Relaxed structures: Fm-3m KCl(100) on I23 Bi12SiO20(100)

5 cells of KCl(100) on 1 of Bi12SiO20(100), with [031] along [001]; the film is strained by +2.1% and +2.1% in the plane and −0.3% along its normal. The learned potential PET-MAD placed the film on the substrate, for up to three pairs of terminations. DFT then relaxed up to 6 Å on each side of the interface, with the rest of the substrate held and the rest of the film rigid, and the same atoms of each slab alone.

The interface (48 Bi, 30 Cl, 30 K, 80 O and 4 Si atoms), relaxed in r2SCAN+rVV10:
192
Lattice="10.0701 0 0 0 10.0701 0 0 0 50.4" pbc="T T F"
O 3.43 5.036 6.637
O 6.629 5.035 6.63
Bi 3.247 0.26 7.134
Bi 5.091 3.385 7.078
Bi 4.966 6.693 7.078
Bi 6.817 9.823 7.129
O 7.863 7.978 7.44
O 2.206 2.104 7.455
O 9.871 3.733 7.579
O 0.202 6.356 7.562
O 4.95 1.27 7.801
O 5.116 8.808 7.792
Bi 8.121 4.931 8.14
Bi 1.935 5.154 8.145
O 6.984 3.032 8.275
O 3.082 7.051 8.272
Bi 0.284 1.905 8.387
Bi 9.781 8.179 8.38
O 7.598 0.174 9
O 2.467 9.903 9.003
O 4.301 3.952 9.109
O 5.77 6.122 9.105
Bi 6.812 1.932 10.106
Si 5.035 5.039 10.121
O 8.752 7.517 10.145
Bi 3.257 8.147 10.107
O 1.314 2.554 10.154
Bi 3.248 1.754 10.41
O 8.755 2.581 10.405
O 1.312 7.495 10.401
Bi 6.82 8.319 10.411
O 6.081 4.226 11.074
O 3.986 5.856 11.066
O 2.44 0.165 11.635
O 7.633 9.905 11.636
Bi 1.828 4.889 12.011
Bi 8.242 5.181 12.011
Bi 9.924 1.759 12.08
Bi 0.146 8.312 12.08
O 3.048 3.048 12.24
O 7.022 7.022 12.24
O 5.168 1.341 12.729
O 4.902 8.729 12.729
O 0.133 3.695 12.812
O 9.937 6.376 12.812
O 8.083 1.987 13.301
O 1.987 8.083 13.301
Bi 6.863 0.146 13.529
Bi 4.889 3.276 13.46
Bi 5.181 6.794 13.46
Bi 3.207 9.924 13.529
O 7.511 4.902 13.947
O 2.559 5.168 13.947
O 0.953 0.953 14.335
O 9.117 9.117 14.335
Bi 8.312 3.207 15.142
Bi 1.759 6.863 15.142
O 3.695 2.476 15.155
O 6.376 7.594 15.155
Si 0 0 15.288
O 6.376 2.476 15.421
Bi 1.759 3.207 15.433
Bi 8.311 6.863 15.433
O 3.695 7.594 15.421
O 9.117 0.953 16.241
O 0.953 9.117 16.241
O 2.559 4.902 16.628
O 7.511 5.168 16.628
Bi 3.207 0.146 17.046
Bi 6.863 9.924 17.046
Bi 5.181 3.276 17.115
Bi 4.889 6.794 17.115
O 1.987 1.987 17.275
O 8.083 8.083 17.275
O 4.902 1.341 17.847
O 9.937 3.695 17.764
O 0.133 6.376 17.764
O 5.168 8.729 17.847
O 7.022 3.048 18.336
O 3.048 7.022 18.336
Bi 0.146 1.759 18.495
Bi 9.924 8.311 18.495
Bi 8.242 4.889 18.564
Bi 1.828 5.181 18.564
O 7.594 0.133 18.982
O 2.476 9.937 18.982
O 4.082 4.082 19.37
O 5.988 5.988 19.37
Bi 6.794 1.828 20.177
O 1.341 2.559 20.19
O 8.729 7.511 20.19
Bi 3.276 8.242 20.177
Si 5.035 5.035 20.323
Bi 3.276 1.828 20.468
O 8.729 2.559 20.456
O 1.341 7.511 20.456
Bi 6.794 8.242 20.468
O 6.043 4.126 21.269
O 4.026 5.945 21.268
O 2.511 0.15 21.697
O 7.557 9.921 21.696
Bi 9.911 1.715 22.107
Bi 2.006 4.931 22.091
Bi 8.063 5.137 22.091
Bi 0.157 8.353 22.107
O 3.153 3.156 22.2
O 6.918 6.914 22.198
O 5.105 1.321 22.838
O 4.961 8.746 22.835
O 0.444 3.527 23.039
O 9.623 6.542 23.042
O 8.084 2.05 23.307
O 1.985 8.018 23.304
Bi 6.792 0.144 23.66
Bi 4.894 3.214 23.733
Bi 5.171 6.852 23.726
Bi 3.276 9.923 23.66
O 7.583 4.977 24.138
O 2.485 5.092 24.138
O 0.831 1.084 24.28
O 9.229 8.987 24.277
O 3.382 2.408 25.017
Bi 1.489 3.182 25.028
Bi 8.574 6.889 25.028
O 6.681 7.662 25.012
Si 10.065 -0.001 25.238
O 6.201 2.26 25.333
Bi 8.129 2.904 25.303
Bi 1.938 7.164 25.302
O 3.868 7.799 25.331
O 8.931 0.866 26.001
O 1.128 9.199 25.998
K 5.694 7.246 27.642
K 4.323 2.84 27.664
Cl 7.175 4.121 28.013
Cl 2.848 5.962 28.021
Cl 1.177 2.253 28.12
Cl 8.847 7.846 28.123
K 7.93 0.771 28.34
K 2.025 9.311 28.368
Cl 4.981 10.069 28.36
K 10.044 5.047 28.454
Cl 4.035 3.026 31.227
Cl 5.975 7.05 31.231
Cl 8.082 1.037 31.341
K 1.048 2.046 31.305
K 6.983 4.06 31.263
K 3.028 6.017 31.265
K 8.955 8.032 31.309
K 5.001 0.001 31.365
Cl 10.04 5.039 31.392
Cl 1.919 9.038 31.358
Cl 5.004 0.002 34.413
K 8.025 1.009 34.413
Cl 0.976 2.016 34.413
K 3.997 3.023 34.413
Cl 7.018 4.03 34.413
K 10.039 5.037 34.413
Cl 2.99 6.044 34.413
K 6.011 7.051 34.413
Cl 9.032 8.058 34.413
K 1.983 9.065 34.413
K 5.004 0.002 37.524
Cl 8.025 1.009 37.524
K 0.976 2.016 37.524
Cl 3.997 3.023 37.524
K 7.018 4.03 37.524
Cl 10.039 5.037 37.524
K 2.99 6.044 37.524
Cl 6.011 7.051 37.524
K 9.032 8.058 37.524
Cl 1.983 9.065 37.524
Cl 4.999 0.005 40.638
K 8.037 1.002 40.64
Cl 0.971 2.019 40.638
K 4.009 3.016 40.64
Cl 7.013 4.033 40.638
K 10.051 5.03 40.64
Cl 2.985 6.047 40.638
K 6.023 7.044 40.64
Cl 9.027 8.061 40.638
K 1.995 9.058 40.64
K 5.006 0.004 43.727
Cl 8.026 1.014 43.748
K 0.978 2.018 43.727
Cl 3.998 3.028 43.748
K 7.02 4.032 43.727
Cl 10.04 5.042 43.748
K 2.992 6.046 43.727
Cl 6.012 7.056 43.748
K 9.034 8.06 43.727
Cl 1.984 9.07 43.748

The strained slab of Fm-3m KCl(100) alone (30 Cl and 30 K atoms), relaxed in r2SCAN+rVV10:
60
Lattice="10.0701 0 0 0 10.0701 0 0 0 28.8" pbc="T T F"
Cl 9.796 0.371 6.624
Cl 5.767 2.385 6.626
Cl 1.739 4.403 6.626
Cl 7.782 6.413 6.629
Cl 3.751 8.429 6.628
K 2.751 1.378 6.652
K 8.789 3.391 6.654
K 4.759 5.406 6.653
K 0.735 7.424 6.655
K 6.772 9.429 6.661
K 9.802 0.365 9.724
Cl 2.75 1.372 9.728
K 5.776 2.381 9.727
Cl 8.793 3.387 9.73
K 1.748 4.394 9.726
Cl 4.765 5.404 9.729
K 7.791 6.405 9.727
Cl 0.737 7.415 9.733
K 3.76 8.423 9.727
Cl 6.781 9.43 9.73
Cl 9.802 0.364 12.841
K 2.753 1.371 12.841
Cl 5.774 2.378 12.841
K 8.795 3.385 12.841
Cl 1.746 4.392 12.841
K 4.767 5.399 12.841
Cl 7.788 6.406 12.841
K 0.739 7.413 12.841
Cl 3.76 8.42 12.841
K 6.781 9.427 12.841
K 9.802 0.364 15.952
Cl 2.753 1.371 15.952
K 5.774 2.378 15.952
Cl 8.795 3.385 15.952
K 1.746 4.392 15.952
Cl 4.767 5.399 15.952
K 7.788 6.406 15.952
Cl 0.739 7.413 15.952
K 3.76 8.42 15.952
Cl 6.781 9.427 15.952
Cl 9.797 0.367 19.066
K 2.766 1.364 19.067
Cl 5.769 2.381 19.066
K 8.808 3.378 19.067
Cl 1.741 4.395 19.066
K 4.78 5.392 19.067
Cl 7.783 6.409 19.066
K 0.752 7.406 19.067
Cl 3.755 8.423 19.066
K 6.794 9.42 19.067
K 9.805 0.366 22.155
Cl 2.754 1.375 22.176
K 5.777 2.38 22.155
Cl 8.796 3.389 22.176
K 1.749 4.394 22.155
Cl 4.768 5.404 22.176
K 7.791 6.408 22.155
Cl 0.74 7.417 22.176
K 3.763 8.422 22.155
Cl 6.782 9.431 22.176

The interface (48 Bi, 30 Cl, 30 K, 80 O and 4 Si atoms), relaxed in r2SCAN+rVV10:
192
Lattice="10.0701 0 0 0 10.0701 0 0 0 51.2" pbc="T T F"
O 1.05 0.925 6.808
O 9.021 9.145 6.813
Bi 1.942 2.804 7.511
Bi 8.13 7.266 7.516
O 3.871 2.192 7.584
O 6.205 7.884 7.587
Si 0.003 10.068 7.628
Bi 8.55 3.182 7.901
Bi 1.527 6.895 7.903
O 6.724 2.287 8.076
O 3.35 7.792 8.076
O 9.204 1.03 8.598
O 0.873 9.037 8.603
O 2.469 4.995 8.719
O 7.609 5.076 8.721
Bi 3.289 0.095 9.228
Bi 5.146 3.193 9.165
Bi 4.928 6.878 9.163
Bi 6.779 9.98 9.226
O 1.922 2.064 9.518
O 8.147 8.005 9.522
O 9.557 3.497 9.833
O 0.516 6.58 9.836
O 4.959 1.317 10.103
O 5.113 8.755 10.102
O 3.216 6.858 10.747
Bi 0.151 1.693 10.77
O 6.861 3.217 10.753
Bi 8.045 4.952 10.793
Bi 2.028 5.126 10.79
Bi 9.917 8.382 10.769
O 7.594 0.161 11.186
O 2.476 9.911 11.188
O 4.025 4.117 11.625
O 6.045 5.954 11.628
Bi 6.794 1.828 12.419
O 1.341 2.559 12.432
O 8.729 7.511 12.432
Bi 3.276 8.242 12.419
Si 5.035 5.035 12.565
Bi 3.276 1.828 12.711
O 8.729 2.559 12.698
O 1.341 7.511 12.698
Bi 6.794 8.242 12.711
O 5.988 4.082 13.518
O 4.082 5.988 13.518
O 2.476 0.133 13.906
O 7.594 9.937 13.906
Bi 1.828 4.889 14.323
Bi 8.242 5.181 14.323
Bi 9.924 1.759 14.393
Bi 0.146 8.312 14.393
O 3.048 3.048 14.552
O 7.022 7.022 14.552
O 5.168 1.341 15.041
O 4.902 8.729 15.041
O 0.133 3.695 15.124
O 9.937 6.376 15.124
O 8.083 1.987 15.613
O 1.987 8.083 15.613
Bi 6.863 0.146 15.841
Bi 4.889 3.276 15.772
Bi 5.181 6.794 15.772
Bi 3.207 9.924 15.841
O 7.511 4.902 16.259
O 2.559 5.168 16.259
O 0.953 0.953 16.647
O 9.117 9.117 16.647
O 3.695 2.476 17.467
Bi 8.312 3.207 17.454
Bi 1.759 6.863 17.454
O 6.376 7.594 17.467
Si 0 0 17.6
O 6.376 2.476 17.733
Bi 1.759 3.207 17.746
Bi 8.311 6.863 17.746
O 3.695 7.594 17.733
O 9.117 0.953 18.553
O 0.953 9.117 18.553
O 2.559 4.902 18.941
O 7.511 5.168 18.941
Bi 3.207 0.146 19.358
Bi 5.181 3.276 19.428
Bi 4.889 6.794 19.428
Bi 6.863 9.924 19.358
O 1.987 1.987 19.587
O 8.083 8.083 19.587
O 9.937 3.695 20.076
O 0.133 6.376 20.076
O 4.902 1.341 20.159
O 5.168 8.729 20.159
O 7.022 3.048 20.648
O 3.048 7.022 20.648
Bi 0.146 1.759 20.807
Bi 9.924 8.311 20.807
Bi 8.242 4.889 20.876
Bi 1.828 5.181 20.876
O 7.646 0.178 21.246
O 2.47 9.903 21.279
O 4.09 4.014 21.581
O 5.904 5.992 21.733
Bi 6.789 1.778 22.428
Bi 3.29 8.276 22.448
O 8.734 7.514 22.462
O 1.258 2.492 22.635
Si 4.927 4.998 22.583
O 8.709 2.593 22.711
Bi 6.805 8.219 22.738
O 1.352 7.524 22.83
Bi 3.235 1.932 23.019
O 3.813 5.895 23.411
O 5.858 4.072 23.589
O 7.614 9.954 23.867
O 2.499 0.121 24.052
Bi 9.791 2.064 24.473
Bi 8.513 5.341 24.452
O 7.022 7.109 24.539
Bi 0.358 8.389 24.517
O 3.245 3.277 24.754
O 5.112 1.198 25.041
Bi 2.566 5.295 25.09
O 0.021 3.931 25.219
O 4.947 8.589 25.273
O 7.685 2.203 25.43
O 9.779 6.666 25.47
Bi 5.547 3.417 25.645
Bi 6.838 0.269 25.735
O 2.081 7.996 25.709
Bi 3.342 9.722 25.93
O 7.21 4.999 26.105
O 4.373 5.496 26.235
Bi 5.988 6.916 26.354
K 8.814 3.615 27.851
K 0.724 7.3 28.151
Cl 9.838 0.336 28.268
Cl 1.784 4.374 28.617
Cl 5.72 2.233 28.71
Cl 3.959 8.416 28.842
K 2.642 1.435 28.936
K 4.669 5.265 29.031
Cl 7.799 6.49 29.021
K 6.962 9.434 29.154
Cl 0.754 7.461 31.838
K 9.828 0.367 31.872
Cl 2.761 1.4 31.934
K 5.815 2.387 31.94
Cl 8.796 3.321 31.884
K 1.651 4.439 31.858
Cl 4.738 5.372 32.005
K 7.85 6.34 31.999
K 3.745 8.407 31.953
Cl 6.796 9.433 32.059
Cl 9.804 0.363 35.046
K 2.755 1.37 35.046
Cl 5.776 2.377 35.046
K 8.797 3.384 35.046
Cl 1.748 4.391 35.046
K 4.769 5.398 35.046
Cl 7.79 6.405 35.046
K 0.741 7.412 35.046
Cl 3.762 8.419 35.046
K 6.783 9.426 35.046
K 9.804 0.363 38.157
Cl 2.755 1.37 38.157
K 5.776 2.377 38.157
Cl 8.797 3.384 38.157
K 1.748 4.391 38.157
Cl 4.769 5.398 38.157
K 7.79 6.405 38.157
Cl 0.741 7.412 38.157
K 3.762 8.419 38.157
Cl 6.783 9.426 38.157
Cl 9.799 0.366 41.271
K 2.767 1.363 41.272
Cl 5.771 2.38 41.271
K 8.809 3.377 41.272
Cl 1.743 4.394 41.271
K 4.781 5.391 41.272
Cl 7.785 6.408 41.271
K 0.753 7.405 41.272
Cl 3.757 8.422 41.271
K 6.795 9.419 41.272
K 9.806 0.365 44.36
Cl 2.756 1.375 44.381
K 5.778 2.379 44.36
Cl 8.798 3.389 44.381
K 1.75 4.393 44.36
Cl 4.77 5.403 44.381
K 7.792 6.407 44.36
Cl 0.742 7.417 44.381
K 3.764 8.421 44.36
Cl 6.784 9.431 44.381
